Relaxed structures: Fm-3m LaMg3(111) on I41/amd ThSiO4(110)

4 cells of LaMg3(111) on 3 of ThSiO4(110), with [1-10] along [1-10]; the film is strained by +3.8% and −4.6% in the plane and +0.5% along its normal. The learned potential PET-MAD placed the film on the substrate, for up to three pairs of terminations. DFT then relaxed up to 6 Å on each side of the interface, with the rest of the substrate held and the rest of the film rigid, and the same atoms of each slab alone.

The interface (12 La, 36 Mg, 96 O, 24 Si and 24 Th atoms), relaxed in r2SCAN+rVV10:
192
Lattice="-8.5313 5.3604 0 -0.7864 -10.7208 0 0 0 48" pbc="T T F"
O -1.992 -6.628 7.45
O -4.573 -1.268 7.45
O -7.155 4.093 7.45
O -2.158 -9.453 7.459
O -4.739 -4.093 7.459
O -7.321 1.268 7.459
Si -2.077 -8.038 8.263
Si -4.659 -2.678 8.263
Si -7.241 2.683 8.263
Th -6.341 -5.362 8.418
Th -8.923 -0.001 8.418
Th -2.973 -0.001 8.418
O -3.444 -8.332 9.202
O -0.713 -7.737 9.206
O -6.025 -2.971 9.202
O -3.295 -2.376 9.206
O -8.607 2.389 9.202
O -5.876 2.984 9.206
O -4.707 -5.738 9.992
O -7.983 -4.978 9.985
O -2.033 -4.978 9.985
O -7.288 -0.378 9.992
O -1.339 -0.378 9.992
O -4.615 0.383 9.985
Si -0.786 -10.719 10.864
Th -5.05 -8.038 10.858
Si -3.368 -5.358 10.864
Th -7.632 -2.678 10.858
Th -1.682 -2.678 10.858
Si -5.949 0.002 10.864
O -0.975 -9.367 11.753
O -3.176 -6.707 11.757
O -3.557 -4.007 11.753
O -5.758 -1.347 11.757
O -6.138 1.354 11.753
O -8.34 4.014 11.757
O -6.153 -6.717 12.48
O -6.535 -4.002 12.483
O -0.585 -4.002 12.483
O -8.734 -1.357 12.48
O -2.785 -1.356 12.48
O -3.167 1.359 12.483
Th -2.077 -8.041 13.365
Si -6.343 -5.36 13.365
Si -0.393 -5.36 13.365
Th -4.659 -2.68 13.365
Si -2.975 0 13.365
Th -7.24 2.68 13.365
O -7.653 -5.77 14.256
O -1.703 -5.77 14.256
O -5.033 -4.95 14.256
O -4.285 -0.41 14.256
O -7.614 0.41 14.256
O -1.665 0.41 14.256
O -3.742 -7.631 14.992
O -8.944 -3.09 14.992
O -2.994 -3.09 14.992
O -6.324 -2.27 14.992
O -0.374 -2.27 14.992
O -5.576 2.27 14.992
Th -3.368 -5.36 15.884
Si -7.634 -2.68 15.884
Si -1.684 -2.68 15.884
Th -5.95 0 15.884
Th 0 0 15.884
Si -4.266 2.68 15.884
O -5.251 -6.682 16.775
O -7.434 -4.039 16.775
O -1.485 -4.038 16.775
O -7.833 -1.322 16.775
O -1.883 -1.322 16.775
O -4.066 1.322 16.775
O -1.878 -9.399 17.511
O -2.277 -6.682 17.511
O -4.46 -4.038 17.511
O -4.858 -1.322 17.511
O -7.041 1.322 17.511
O -7.44 4.038 17.511
Si -2.077 -8.041 18.402
Th -6.343 -5.36 18.402
Th -0.393 -5.36 18.402
Si -4.659 -2.68 18.402
Th -2.975 0 18.402
Si -7.24 2.68 18.402
O -3.388 -8.45 19.294
O -0.767 -7.631 19.294
O -5.969 -3.09 19.294
O -3.349 -2.27 19.294
O -8.551 2.27 19.294
O -5.93 3.09 19.294
O -4.678 -5.77 20.03
O -8.008 -4.951 20.03
O -2.058 -4.95 20.03
O -7.26 -0.41 20.03
O -1.31 -0.41 20.03
O -4.639 0.41 20.03
Si -3.368 -5.36 20.921
Th -7.634 -2.68 20.921
Th -1.684 -2.68 20.921
Si -5.95 0 20.921
Si 0 0 20.921
Th -4.266 2.68 20.921
O -0.991 -9.365 21.805
O -3.167 -6.723 21.802
O -3.562 -4.002 21.808
O -5.756 -1.36 21.803
O -6.15 1.363 21.802
O -8.325 4.003 21.805
O -0.59 -4.008 22.542
O -8.703 -1.356 22.544
O -6.12 -6.707 22.581
O -6.544 -4.012 22.595
O -2.791 -1.344 22.591
O -3.207 1.355 22.576
Th -2.09 -8.061 23.413
Th -4.673 -2.676 23.435
Si -8.908 0 23.429
Th -7.216 2.703 23.432
Si -6.307 -5.361 23.501
Si -3.028 0.006 23.493
O -1.683 -5.798 24.322
O -7.611 0.436 24.336
O -7.61 -5.78 24.406
O -4.987 -4.946 24.379
O -4.344 -0.413 24.377
O -1.726 0.433 24.398
O -0.458 -2.136 24.878
O -8.916 -3.165 24.952
O -5.559 2.259 25.047
O -3.67 -7.641 25.087
O -3.057 -3.114 25.062
O -6.298 -2.244 25.068
Si -1.69 -2.659 25.814
Si -5.024 -8.053 25.946
Si -7.645 -2.683 25.866
Th -3.233 -5.385 25.978
Th -6.056 0.036 26.018
Th -0.028 0.008 25.972
O -1.339 -4.015 26.63
O -7.931 -1.327 26.72
O -5.148 -6.652 26.773
O -4.102 1.283 26.797
O -7.567 -3.963 26.889
O -1.804 -1.423 26.879
La -6.266 -5.427 28.432
La -3.18 -0.1 28.494
La -0.429 -3.116 28.683
La -8.686 -2.256 28.829
Mg -2.676 -5.382 29.648
Mg -5.39 -2.367 29.696
Mg -5.749 2.174 29.811
Mg -0.407 0.128 29.851
Mg -3.318 -8.118 30.988
Mg -7.303 -0.053 31.098
Mg -2.771 -2.573 31.195
Mg -7.458 -5.198 31.456
Mg -4.261 0.025 31.816
Mg -4.581 -5.323 31.883
Mg -8.38 2.783 31.965
Mg -8.918 -2.664 32.119
La -1.563 -5.21 33.051
La -5.818 -2.563 33.098
La -1.235 0.092 33.117
La -5.428 2.777 33.105
Mg -3.2 -7.84 34.305
Mg -7.465 -5.16 34.305
Mg -2.807 -2.48 34.305
Mg -7.072 0.2 34.305
Mg -4.532 -5.226 35.379
Mg -8.798 -2.546 35.379
Mg -4.139 0.134 35.379
Mg -8.405 2.815 35.379
Mg -1.558 -5.223 36.363
Mg -5.824 -2.543 36.363
Mg -1.165 0.137 36.363
Mg -5.431 2.817 36.363
La -3.193 -7.817 37.572
La -7.459 -5.137 37.572
La -2.8 -2.457 37.572
La -7.066 0.223 37.572
Mg -4.455 -5.098 39.127
Mg -8.721 -2.418 39.127
Mg -4.062 0.262 39.127
Mg -8.328 2.942 39.127
Mg -1.465 -5.073 39.419
Mg -5.73 -2.393 39.419
Mg -1.072 0.287 39.419
Mg -5.337 2.967 39.419
Mg -3.139 -7.731 40.665
Mg -7.404 -5.05 40.665
Mg -2.746 -2.37 40.665
Mg -7.011 0.31 40.665

The strained slab of Fm-3m LaMg3(111) alone (12 La and 36 Mg atoms), relaxed in r2SCAN+rVV10:
48
Lattice="-8.5313 5.3604 0 -0.7864 -10.7208 0 0 0 25.6" pbc="T T F"
La -4.63 -5.352 6.865
La -8.895 -2.672 6.865
La -4.236 0.008 6.865
La -8.502 2.689 6.865
Mg -1.613 -5.27 8.018
Mg -5.879 -2.59 8.018
Mg -1.22 0.091 8.018
Mg -5.485 2.771 8.018
Mg -3.3 -7.962 9.014
Mg -7.566 -5.282 9.014
Mg -2.907 -2.602 9.014
Mg -7.172 0.078 9.014
Mg -4.607 -5.31 10.105
Mg -8.873 -2.63 10.105
Mg -4.214 0.05 10.105
Mg -8.48 2.73 10.105
La -1.586 -5.219 11.209
La -5.852 -2.539 11.209
La -1.193 0.141 11.209
La -5.459 2.821 11.209
Mg -3.204 -7.803 12.343
Mg -7.47 -5.122 12.343
Mg -2.811 -2.442 12.343
Mg -7.077 0.238 12.343
Mg -4.537 -5.188 13.416
Mg -8.803 -2.508 13.416
Mg -4.144 0.172 13.416
Mg -8.409 2.852 13.416
Mg -1.563 -5.186 14.4
Mg -5.829 -2.506 14.4
Mg -1.17 0.175 14.4
Mg -5.435 2.855 14.4
La -3.198 -7.779 15.61
La -7.464 -5.099 15.61
La -2.805 -2.419 15.61
La -7.071 0.261 15.61
Mg -4.46 -5.061 17.165
Mg -8.726 -2.381 17.165
Mg -4.067 0.3 17.165
Mg -8.332 2.98 17.165
Mg -1.47 -5.036 17.457
Mg -5.735 -2.356 17.457
Mg -1.076 0.325 17.457
Mg -5.342 3.005 17.457
Mg -3.144 -7.693 18.702
Mg -7.409 -5.013 18.702
Mg -2.751 -2.333 18.702
Mg -7.016 0.348 18.702

The interface (12 La, 36 Mg, 96 O, 24 Si and 24 Th atoms), relaxed in r2SCAN+rVV10:
192
Lattice="-8.5313 5.3604 0 -0.7864 -10.7208 0 0 0 46.08" pbc="T T F"
O -2.158 -9.453 6.718
O -1.992 -6.628 6.709
O -4.739 -4.093 6.718
O -4.573 -1.268 6.709
O -7.321 1.268 6.718
O -7.155 4.093 6.709
Si -2.077 -8.038 7.522
Si -4.659 -2.678 7.522
Si -7.241 2.683 7.522
Th -6.341 -5.362 7.678
Th -8.923 -0.001 7.678
Th -2.973 -0.001 7.678
O -3.444 -8.332 8.461
O -0.713 -7.737 8.466
O -6.025 -2.971 8.461
O -3.295 -2.376 8.466
O -8.607 2.389 8.461
O -5.876 2.984 8.466
O -7.983 -4.978 9.244
O -2.033 -4.978 9.244
O -4.615 0.383 9.244
O -4.707 -5.738 9.251
O -7.288 -0.378 9.251
O -1.339 -0.378 9.251
Si -0.786 -10.719 10.123
Th -5.05 -8.038 10.118
Si -3.368 -5.358 10.123
Th -7.632 -2.678 10.118
Th -1.682 -2.678 10.118
Si -5.949 0.002 10.123
O -0.975 -9.367 11.013
O -3.176 -6.707 11.016
O -3.557 -4.007 11.013
O -5.758 -1.347 11.016
O -6.138 1.354 11.013
O -8.34 4.014 11.016
O -6.153 -6.717 11.739
O -6.535 -4.002 11.742
O -0.585 -4.002 11.742
O -8.734 -1.357 11.739
O -2.785 -1.356 11.739
O -3.167 1.359 11.742
Th -2.077 -8.041 12.624
Si -6.343 -5.36 12.624
Si -0.393 -5.36 12.624
Th -4.659 -2.68 12.624
Si -2.975 0 12.624
Th -7.24 2.68 12.624
O -7.653 -5.77 13.515
O -1.703 -5.77 13.515
O -5.033 -4.95 13.515
O -4.285 -0.41 13.515
O -7.614 0.41 13.515
O -1.665 0.41 13.515
O -3.742 -7.631 14.252
O -8.944 -3.09 14.252
O -2.994 -3.09 14.252
O -6.324 -2.27 14.252
O -0.374 -2.27 14.252
O -5.576 2.27 14.252
Th -3.368 -5.36 15.143
Si -7.634 -2.68 15.143
Si -1.684 -2.68 15.143
Th -5.95 0 15.143
Th 0 0 15.143
Si -4.266 2.68 15.143
O -5.251 -6.682 16.034
O -7.434 -4.039 16.034
O -1.485 -4.038 16.034
O -7.833 -1.322 16.034
O -1.883 -1.322 16.034
O -4.066 1.322 16.034
O -1.878 -9.399 16.77
O -2.277 -6.682 16.77
O -4.46 -4.038 16.77
O -4.858 -1.322 16.77
O -7.041 1.322 16.77
O -7.44 4.038 16.77
Si -2.077 -8.041 17.662
Th -6.343 -5.36 17.662
Th -0.393 -5.36 17.662
Si -4.659 -2.68 17.662
Th -2.975 0 17.662
Si -7.24 2.68 17.662
O -3.388 -8.45 18.553
O -0.767 -7.631 18.553
O -5.969 -3.09 18.553
O -3.349 -2.27 18.553
O -8.551 2.27 18.553
O -5.93 3.09 18.553
O -4.678 -5.77 19.289
O -8.008 -4.951 19.289
O -2.058 -4.95 19.289
O -7.26 -0.41 19.289
O -1.31 -0.41 19.289
O -4.639 0.41 19.289
Si -3.368 -5.36 20.181
Th -7.634 -2.68 20.181
Th -1.684 -2.68 20.181
Si -5.95 0 20.181
Si 0 0 20.181
Th -4.266 2.68 20.181
O -0.983 -9.361 21.058
O -3.177 -6.719 21.067
O -3.566 -4.004 21.07
O -5.744 -1.362 21.064
O -6.155 1.358 21.074
O -8.331 4.005 21.073
O -6.163 -6.709 21.828
O -6.574 -3.998 21.821
O -0.612 -3.99 21.838
O -2.74 -1.373 21.828
O -8.718 -1.333 21.816
O -3.152 1.329 21.808
Th -2.072 -8.057 22.675
Si -6.368 -5.351 22.716
Si -0.406 -5.351 22.722
Th -4.643 -2.675 22.685
Si -2.935 -0.014 22.723
Th -7.268 2.695 22.723
O -7.659 -5.773 23.641
O -1.708 -5.776 23.62
O -5.05 -4.912 23.586
O -4.264 -0.433 23.586
O -7.639 0.436 23.631
O -1.64 0.397 23.636
O -8.937 -3.124 24.229
O -5.541 2.178 24.236
O -3.689 -7.657 24.283
O -6.323 -2.214 24.277
O -3.068 -3.018 24.419
O -0.41 -2.226 24.38
Si -7.667 -2.628 25.111
Si -4.228 2.608 25.146
Th -3.423 -5.382 25.179
Th -5.917 0.018 25.171
Th -9.276 -5.348 25.304
Si -1.717 -2.646 25.298
O -5.272 -6.703 25.886
O -7.861 -1.301 26.045
O -4.029 1.236 26.005
O -1.593 -4.044 26.124
O -7.506 -3.907 26.107
O -1.797 -1.31 26.257
Mg -0.402 -5.252 27.11
Mg -6.192 -6.081 27.49
La -2.985 -0.015 27.948
Mg -2.41 -7.525 28.14
La -7.547 -2.844 28.291
Mg -6.258 0.62 28.525
La -7.987 3.252 28.992
La -3.467 -4.534 29.063
Mg -5.24 -7.717 29.954
Mg -1.254 -9.94 30.101
Mg -0.437 -5.167 30.119
Mg -4.94 -1.793 30.136
Mg -6.615 -4.944 31.069
Mg -1.994 -2.193 31.206
Mg -2.395 -7.357 31.287
Mg -6.219 0.711 31.436
Mg -3.216 0.582 31.823
Mg -7.885 -2.175 31.911
Mg -7.543 3.288 32.249
Mg -3.674 -4.773 32.284
La -1.019 -10.091 33.373
La -5.284 -7.411 33.373
La -0.625 -4.73 33.373
La -4.891 -2.05 33.373
Mg -2.267 -7.346 34.466
Mg -6.532 -4.665 34.466
Mg -1.873 -1.985 34.466
Mg -6.139 0.695 34.466
Mg -3.58 -4.699 35.54
Mg -7.846 -2.018 35.54
Mg -3.187 0.662 35.54
Mg -7.452 3.342 35.54
Mg -1.018 -10.082 36.528
Mg -5.283 -7.402 36.528
Mg -0.624 -4.722 36.528
Mg -4.89 -2.042 36.528
La -2.253 -7.309 37.74
La -6.518 -4.628 37.74
La -1.859 -1.948 37.74
La -6.125 0.732 37.74
Mg -3.487 -4.545 38.917
Mg -7.753 -1.865 38.917
Mg -3.094 0.815 38.917
Mg -7.36 3.495 38.917
Mg -0.88 -9.863 39.508
Mg -5.146 -7.183 39.508
Mg -0.487 -4.503 39.508
Mg -4.752 -1.822 39.508

The strained slab of Fm-3m LaMg3(111) alone (12 La and 36 Mg atoms), relaxed in r2SCAN+rVV10:
48
Lattice="-8.5313 5.3604 0 -0.7864 -10.7208 0 0 0 25.6" pbc="T T F"
Mg -5.496 -7.539 6.569
Mg -0.836 -4.857 6.57
Mg -2.504 -7.476 7.336
Mg -6.372 0.557 7.335
La -3.915 -4.714 8.207
La -7.782 3.319 8.212
La -7.921 -2.213 8.253
La -3.26 0.467 8.252
Mg -1.145 -9.972 9.52
Mg -5.452 -7.48 9.527
Mg -0.796 -4.8 9.527
Mg -5.019 -1.929 9.52
Mg -2.458 -7.379 10.526
Mg -6.713 -4.746 10.501
Mg -2.054 -2.065 10.502
Mg -6.331 0.661 10.526
Mg -3.74 -4.729 11.518
Mg -8.01 -2.05 11.525
Mg -3.351 0.63 11.524
Mg -7.612 3.311 11.52
La -1.114 -10.02 12.724
La -5.379 -7.34 12.724
La -0.721 -4.66 12.724
La -4.986 -1.979 12.724
Mg -2.362 -7.275 13.816
Mg -6.627 -4.595 13.816
Mg -1.969 -1.914 13.816
Mg -6.234 0.766 13.816
Mg -3.675 -4.628 14.89
Mg -7.941 -1.948 14.89
Mg -3.282 0.733 14.89
Mg -7.548 3.413 14.89
Mg -1.113 -10.012 15.878
Mg -5.378 -7.332 15.878
Mg -0.72 -4.651 15.878
Mg -4.985 -1.971 15.878
La -2.348 -7.238 17.09
La -6.614 -4.558 17.09
La -1.955 -1.878 17.09
La -6.22 0.803 17.09
Mg -3.583 -4.475 18.267
Mg -7.848 -1.794 18.267
Mg -3.189 0.886 18.267
Mg -7.455 3.566 18.267
Mg -0.975 -9.792 18.859
Mg -5.241 -7.112 18.859
Mg -0.582 -4.432 18.859
Mg -4.847 -1.752 18.859

The interface (12 La, 36 Mg, 96 O, 24 Si and 24 Th atoms), relaxed in r2SCAN+rVV10:
192
Lattice="-8.5313 5.3604 0 -0.7864 -10.7208 0 0 0 46.08" pbc="T T F"
O -2.158 -9.453 6.56
O -1.992 -6.628 6.552
O -4.739 -4.093 6.56
O -4.573 -1.268 6.552
O -7.321 1.268 6.56
O -7.155 4.093 6.552
Si -2.077 -8.038 7.364
Si -4.659 -2.678 7.364
Si -7.241 2.683 7.364
Th -6.341 -5.362 7.52
Th -8.923 -0.001 7.52
Th -2.973 -0.001 7.52
O -3.444 -8.332 8.303
O -0.713 -7.737 8.308
O -6.025 -2.971 8.303
O -3.295 -2.376 8.308
O -8.607 2.389 8.303
O -5.876 2.984 8.308
O -4.707 -5.738 9.094
O -7.983 -4.978 9.086
O -2.033 -4.978 9.086
O -7.288 -0.378 9.094
O -1.339 -0.378 9.094
O -4.615 0.383 9.086
Si -0.786 -10.719 9.965
Th -5.05 -8.038 9.96
Si -3.368 -5.358 9.965
Th -7.632 -2.678 9.96
Th -1.682 -2.678 9.96
Si -5.949 0.002 9.965
O -0.975 -9.367 10.855
O -3.176 -6.707 10.859
O -3.557 -4.007 10.855
O -5.758 -1.347 10.859
O -6.138 1.354 10.855
O -8.34 4.014 10.859
O -6.153 -6.717 11.581
O -6.535 -4.002 11.584
O -0.585 -4.002 11.584
O -8.734 -1.357 11.581
O -2.785 -1.356 11.581
O -3.167 1.359 11.584
Th -2.077 -8.041 12.466
Si -6.343 -5.36 12.466
Si -0.393 -5.36 12.466
Th -4.659 -2.68 12.466
Si -2.975 0 12.466
Th -7.24 2.68 12.466
O -7.653 -5.77 13.358
O -1.703 -5.77 13.358
O -5.033 -4.95 13.358
O -4.285 -0.41 13.358
O -7.614 0.41 13.358
O -1.665 0.41 13.358
O -3.742 -7.631 14.094
O -8.944 -3.09 14.094
O -2.994 -3.09 14.094
O -6.324 -2.27 14.094
O -0.374 -2.27 14.094
O -5.576 2.27 14.094
Th -3.368 -5.36 14.985
Si -7.634 -2.68 14.985
Si -1.684 -2.68 14.985
Th -5.95 0 14.985
Th 0 0 14.985
Si -4.266 2.68 14.985
O -5.251 -6.682 15.876
O -7.434 -4.039 15.876
O -1.485 -4.038 15.876
O -7.833 -1.322 15.876
O -1.883 -1.322 15.876
O -4.066 1.322 15.876
O -1.878 -9.399 16.613
O -2.277 -6.682 16.613
O -4.46 -4.038 16.613
O -4.858 -1.322 16.613
O -7.041 1.322 16.613
O -7.44 4.038 16.613
Si -2.077 -8.041 17.504
Th -6.343 -5.36 17.504
Th -0.393 -5.36 17.504
Si -4.659 -2.68 17.504
Th -2.975 0 17.504
Si -7.24 2.68 17.504
O -3.388 -8.45 18.395
O -0.767 -7.631 18.395
O -5.969 -3.09 18.395
O -3.349 -2.27 18.395
O -8.551 2.27 18.395
O -5.93 3.09 18.395
O -4.678 -5.77 19.132
O -8.008 -4.951 19.132
O -2.058 -4.95 19.132
O -7.26 -0.41 19.132
O -1.31 -0.41 19.132
O -4.639 0.41 19.132
Si -3.368 -5.36 20.023
Th -7.634 -2.68 20.023
Th -1.684 -2.68 20.023
Si -5.95 0 20.023
Si 0 0 20.023
Th -4.266 2.68 20.023
O -0.979 -9.358 20.898
O -3.171 -6.722 20.896
O -3.569 -4.007 20.92
O -5.754 -1.361 20.913
O -6.15 1.364 20.907
O -8.33 4.011 20.922
O -8.714 -1.328 21.631
O -3.192 1.333 21.63
O -6.129 -6.717 21.692
O -6.54 -4.01 21.703
O -0.59 -3.983 21.673
O -2.777 -1.379 21.67
Th -2.072 -8.032 22.496
Si -8.908 0.013 22.548
Si -2.992 -0.01 22.537
Si -6.32 -5.366 22.597
Th -4.675 -2.695 22.57
Th -7.225 2.685 22.552
O -1.685 -5.766 23.441
O -4.318 -0.433 23.412
O -7.572 0.426 23.41
O -1.679 0.425 23.416
O -7.627 -5.776 23.496
O -5.009 -4.957 23.49
O -3.711 -7.629 24.064
O -8.959 -3.043 24.086
O -3.026 -3.12 24.191
O -0.346 -2.247 24.178
O -5.577 2.257 24.228
O -6.316 -2.285 24.305
Th -0.818 -10.69 25.005
Si -4.164 2.591 25.024
Th -3.301 -5.387 25.079
Si -1.691 -2.661 25.055
Si -7.752 -2.556 25.108
Th -5.944 -0.006 25.057
O -1.927 -1.254 25.83
O -7.91 -1.092 25.817
O -3.951 1.157 25.764
O -1.457 -4.044 25.876
O -5.002 -6.818 25.981
O -7.795 -3.862 26.081
Mg -2.985 -0.048 27.084
Mg -8.755 0.348 27.163
Mg -4.615 -6.897 27.903
Mg -8.685 -3.922 27.892
Mg -0.931 -1.293 28.843
Mg -5.469 1.235 28.832
Mg -1.652 -6.859 28.954
Mg -5.737 -4.085 28.962
Mg -2.765 -4.114 28.977
Mg -7.122 -1.419 29.372
Mg -6.584 4.072 29.399
Mg -2.332 1.38 29.625
La -3.977 -1.36 30.589
La -8.367 1.353 30.687
La -4.487 -6.642 30.968
La -8.559 -3.935 31.001
Mg -5.302 1.365 31.942
Mg -1.406 -6.564 31.979
Mg -5.569 -3.828 32.026
Mg -0.982 -1.197 31.958
Mg -3.072 -9.259 33.045
Mg -7.337 -6.579 33.045
Mg -2.678 -3.898 33.045
Mg -6.944 -1.218 33.045
Mg -4.404 -6.644 34.118
Mg -8.67 -3.964 34.118
Mg -4.011 -1.283 34.118
Mg -8.277 1.397 34.118
La -1.373 -6.548 35.159
La -5.639 -3.868 35.159
La -0.98 -1.187 35.159
La -5.245 1.493 35.159
Mg -3.001 -9.142 36.316
Mg -7.267 -6.461 36.316
Mg -2.608 -3.781 36.316
Mg -6.873 -1.101 36.316
Mg -4.312 -6.484 37.386
Mg -8.578 -3.804 37.386
Mg -3.919 -1.124 37.386
Mg -8.185 1.557 37.386
Mg -1.335 -6.476 38.322
Mg -5.601 -3.795 38.322
Mg -0.942 -1.115 38.322
Mg -5.208 1.565 38.322
La -2.98 -9.087 39.527
La -7.246 -6.407 39.527
La -2.587 -3.727 39.527
La -6.853 -1.047 39.527

The strained slab of Fm-3m LaMg3(111) alone (12 La and 36 Mg atoms), relaxed in r2SCAN+rVV10:
48
Lattice="-8.5313 5.3604 0 -0.7864 -10.7208 0 0 0 25.6" pbc="T T F"
Mg -4.396 -6.744 6.911
Mg -8.658 -4.063 6.911
Mg -4.006 -1.388 6.912
Mg -8.267 1.29 6.912
Mg -1.396 -6.716 8.081
Mg -5.662 -4.037 8.08
Mg -1.002 -1.355 8.082
Mg -5.269 1.323 8.081
Mg -2.678 -4.007 8.41
Mg -6.943 -1.328 8.42
Mg -2.284 1.355 8.404
Mg -6.548 4.034 8.409
La -4.339 -6.653 9.972
La -8.608 -3.975 9.97
La -3.944 -1.289 9.972
La -8.213 1.391 9.971
Mg -1.307 -6.574 11.159
Mg -5.575 -3.892 11.158
Mg -0.915 -1.214 11.162
Mg -5.181 1.468 11.16
Mg -2.989 -9.248 12.208
Mg -7.255 -6.567 12.208
Mg -2.596 -3.887 12.208
Mg -6.862 -1.207 12.208
Mg -4.322 -6.633 13.281
Mg -8.588 -3.953 13.281
Mg -3.929 -1.272 13.281
Mg -8.194 1.408 13.281
La -1.29 -6.537 14.323
La -5.556 -3.857 14.323
La -0.897 -1.176 14.323
La -5.163 1.504 14.323
Mg -2.918 -9.13 15.479
Mg -7.184 -6.45 15.479
Mg -2.525 -3.77 15.479
Mg -6.791 -1.09 15.479
Mg -4.23 -6.473 16.549
Mg -8.495 -3.793 16.549
Mg -3.836 -1.113 16.549
Mg -8.102 1.568 16.549
Mg -1.253 -6.465 17.485
Mg -5.519 -3.784 17.485
Mg -0.86 -1.104 17.485
Mg -5.125 1.576 17.485
La -2.898 -9.076 18.691
La -7.163 -6.396 18.691
La -2.505 -3.716 18.691
La -6.77 -1.036 18.691
